Relaxed structures: P63/mmc Be(0001) on P42/mnm MgF2(100)

12 cells of Be(0001) on 4 of MgF2(100), with [11-20] along [010]; the film is strained by +3.0% and +1.4% in the plane and −0.1% along its normal. The learned potential PET-MAD placed the film on the substrate, for up to three pairs of terminations. DFT then relaxed up to 6 Å on each side of the interface, with the rest of the substrate held and the rest of the film rigid, and the same atoms of each slab alone.

The interface (Be72F64Mg32), relaxed in r2SCAN+rVV10:
168
Lattice="0 4.5863 0 -12.1067 0 0 0 0 43.2" pbc="T T F"
F -9.081 1.638 7.231
F -6.054 1.638 7.231
F -3.028 1.638 7.231
F -0.001 1.638 7.231
Mg -10.594 2.237 8.213
Mg -7.567 2.237 8.213
Mg -4.541 2.237 8.213
Mg -1.514 2.237 8.213
F -9.08 3.308 9.06
F -6.054 3.308 9.06
F -3.027 3.308 9.06
F 0 3.308 9.06
F -10.594 0.953 9.673
F -7.567 0.953 9.673
F -4.541 0.953 9.673
F -1.514 0.953 9.673
Mg -9.081 0.003 10.551
Mg -6.054 0.003 10.551
Mg -3.027 0.003 10.551
Mg -0.001 0.003 10.551
F -10.594 3.659 11.44
F -7.567 3.659 11.44
F -4.54 3.659 11.44
F -1.514 3.659 11.44
F -9.08 1.375 11.961
F -6.053 1.375 11.961
F -3.027 1.375 11.961
F 0 1.375 11.961
Mg -10.593 2.293 12.861
Mg -7.567 2.293 12.861
Mg -4.54 2.293 12.861
Mg -1.513 2.293 12.861
F -9.08 3.198 13.766
F -6.053 3.198 13.766
F -3.027 3.198 13.766
F 0 3.198 13.766
F -10.593 0.905 14.249
F -7.567 0.905 14.249
F -4.54 0.905 14.249
F -1.513 0.905 14.249
Mg -9.08 0 15.154
Mg -6.053 0 15.154
Mg -3.027 0 15.154
Mg 0 0 15.154
F -10.593 3.682 16.059
F -7.567 3.682 16.059
F -4.54 3.682 16.059
F -1.513 3.682 16.059
F -9.08 1.388 16.543
F -6.053 1.388 16.543
F -3.027 1.388 16.543
F 0 1.388 16.543
Mg -10.593 2.293 17.447
Mg -7.567 2.293 17.447
Mg -4.54 2.293 17.447
Mg -1.513 2.293 17.447
F -9.08 3.198 18.352
F -6.053 3.198 18.352
F -3.027 3.198 18.352
F 0 3.198 18.352
F -10.593 0.905 18.836
F -7.567 0.905 18.836
F -4.54 0.905 18.836
F -1.513 0.905 18.836
Mg -9.08 0 19.741
Mg -6.053 0 19.741
Mg -3.027 0 19.741
Mg 0 0 19.741
F -10.588 3.647 20.622
F -7.572 3.646 20.623
F -4.53 3.656 20.61
F -1.522 3.657 20.608
F -6.053 1.339 21.204
F -0.001 1.339 21.205
F -9.08 1.359 21.171
F -3.028 1.371 21.179
Mg -4.53 2.332 22.05
Mg -1.525 2.333 22.044
Mg -10.582 2.296 22.07
Mg -7.577 2.291 22.072
F -6.047 3.308 22.822
F -0.012 3.311 22.819
F -9.079 3.245 22.93
F -3.024 3.315 22.924
F -1.527 1.057 23.548
F -10.516 0.943 23.562
F -7.641 0.933 23.57
F -4.533 1.05 23.551
Mg -6.079 0.042 24.281
Mg -12.081 0.058 24.264
Mg -3.029 0.043 24.426
Mg -9.079 4.42 24.52
F -10.782 3.333 25.014
F -7.38 3.31 25.031
F -4.636 3.656 25.108
F -1.405 3.695 25.135
Be -10.976 2.876 26.627
Be -7.178 2.888 26.664
Be -4.938 4.009 26.803
Be -1.113 4 26.833
Be -6.996 0.629 27.122
Be -11.052 0.662 27.101
Be -4.999 1.614 27.097
Be -0.946 1.641 27.124
Be -9.061 1.668 27.092
Be -3.005 0.609 27.19
Be -3.039 2.772 27.201
Be -9.089 4.075 27.225
Be -5.726 2.857 28.731
Be -11.758 4.009 28.748
Be -1.649 2.839 28.847
Be -9.77 0.585 28.928
Be -5.736 0.589 28.927
Be -1.675 0.567 28.894
Be -11.775 1.687 28.922
Be -7.739 1.713 28.864
Be -3.721 1.685 28.94
Be -9.754 2.845 28.858
Be -7.715 4.032 28.86
Be -3.708 4.017 28.873
Be -11.07 2.86 30.627
Be -7.036 2.86 30.621
Be -5.021 4.013 30.638
Be -0.976 4.008 30.635
Be -11.073 0.565 30.686
Be -7.049 0.576 30.692
Be -3 0.569 30.695
Be -9.056 1.709 30.681
Be -5.026 1.714 30.681
Be -0.989 1.703 30.687
Be -2.998 2.857 30.66
Be -9.055 4.014 30.676
Be -9.745 0.569 32.453
Be -5.709 0.569 32.453
Be -1.674 0.569 32.453
Be -11.763 1.715 32.453
Be -7.727 1.715 32.453
Be -3.692 1.715 32.453
Be -9.745 2.862 32.453
Be -5.709 2.862 32.453
Be -1.674 2.862 32.453
Be -11.763 4.009 32.453
Be -7.727 4.009 32.453
Be -3.692 4.009 32.453
Be -11.08 0.57 34.235
Be -7.044 0.57 34.235
Be -3.009 0.57 34.235
Be -9.062 1.716 34.235
Be -5.026 1.716 34.235
Be -0.991 1.716 34.235
Be -11.08 2.863 34.235
Be -7.044 2.863 34.235
Be -3.009 2.863 34.235
Be -9.062 4.009 34.235
Be -5.026 4.009 34.235
Be -0.991 4.009 34.235
Be -9.742 0.57 36.057
Be -5.706 0.57 36.057
Be -1.671 0.57 36.057
Be -11.759 1.717 36.057
Be -7.724 1.717 36.057
Be -3.688 1.717 36.057
Be -9.742 2.863 36.057
Be -5.706 2.863 36.057
Be -1.671 2.863 36.057
Be -11.759 4.01 36.057
Be -7.724 4.01 36.057
Be -3.688 4.01 36.057

The strained slab of P63/mmc Be(0001) alone (Be72), relaxed in r2SCAN+rVV10:
72
Lattice="0 4.5863 0 -12.1067 0 0 0 0 22.4" pbc="T T F"
Be -11.083 0.606 6.709
Be -7.047 0.606 6.709
Be -3.012 0.606 6.709
Be -9.065 1.753 6.709
Be -5.029 1.753 6.709
Be -0.994 1.753 6.709
Be -11.083 2.899 6.709
Be -7.047 2.899 6.709
Be -3.012 2.899 6.709
Be -9.065 4.046 6.709
Be -5.029 4.046 6.709
Be -0.994 4.046 6.709
Be -9.749 0.608 8.527
Be -5.713 0.608 8.527
Be -1.678 0.608 8.527
Be -11.767 1.754 8.527
Be -7.731 1.754 8.527
Be -3.696 1.754 8.527
Be -9.749 2.901 8.527
Be -5.713 2.901 8.527
Be -1.678 2.901 8.527
Be -11.767 4.047 8.527
Be -7.731 4.047 8.527
Be -3.696 4.047 8.527
Be -11.084 0.606 10.309
Be -7.048 0.606 10.309
Be -3.013 0.606 10.309
Be -9.066 1.753 10.309
Be -5.03 1.753 10.309
Be -0.995 1.753 10.309
Be -11.084 2.899 10.309
Be -7.048 2.899 10.309
Be -3.013 2.899 10.309
Be -9.066 4.046 10.309
Be -5.03 4.046 10.309
Be -0.995 4.046 10.309
Be -9.751 0.605 12.087
Be -5.716 0.605 12.087
Be -1.68 0.605 12.087
Be -11.769 1.752 12.087
Be -7.734 1.752 12.087
Be -3.698 1.752 12.087
Be -9.751 2.899 12.087
Be -5.716 2.899 12.087
Be -1.68 2.899 12.087
Be -11.769 4.045 12.087
Be -7.734 4.045 12.087
Be -3.698 4.045 12.087
Be -11.086 0.606 13.869
Be -7.051 0.606 13.869
Be -3.015 0.606 13.869
Be -9.068 1.753 13.869
Be -5.033 1.753 13.869
Be -0.997 1.753 13.869
Be -11.086 2.9 13.869
Be -7.051 2.9 13.869
Be -3.015 2.9 13.869
Be -9.068 4.046 13.869
Be -5.033 4.046 13.869
Be -0.997 4.046 13.869
Be -9.748 0.607 15.691
Be -5.713 0.607 15.691
Be -1.677 0.607 15.691
Be -11.766 1.753 15.691
Be -7.73 1.753 15.691
Be -3.695 1.753 15.691
Be -9.748 2.9 15.691
Be -5.713 2.9 15.691
Be -1.677 2.9 15.691
Be -11.766 4.046 15.691
Be -7.73 4.046 15.691
Be -3.695 4.046 15.691
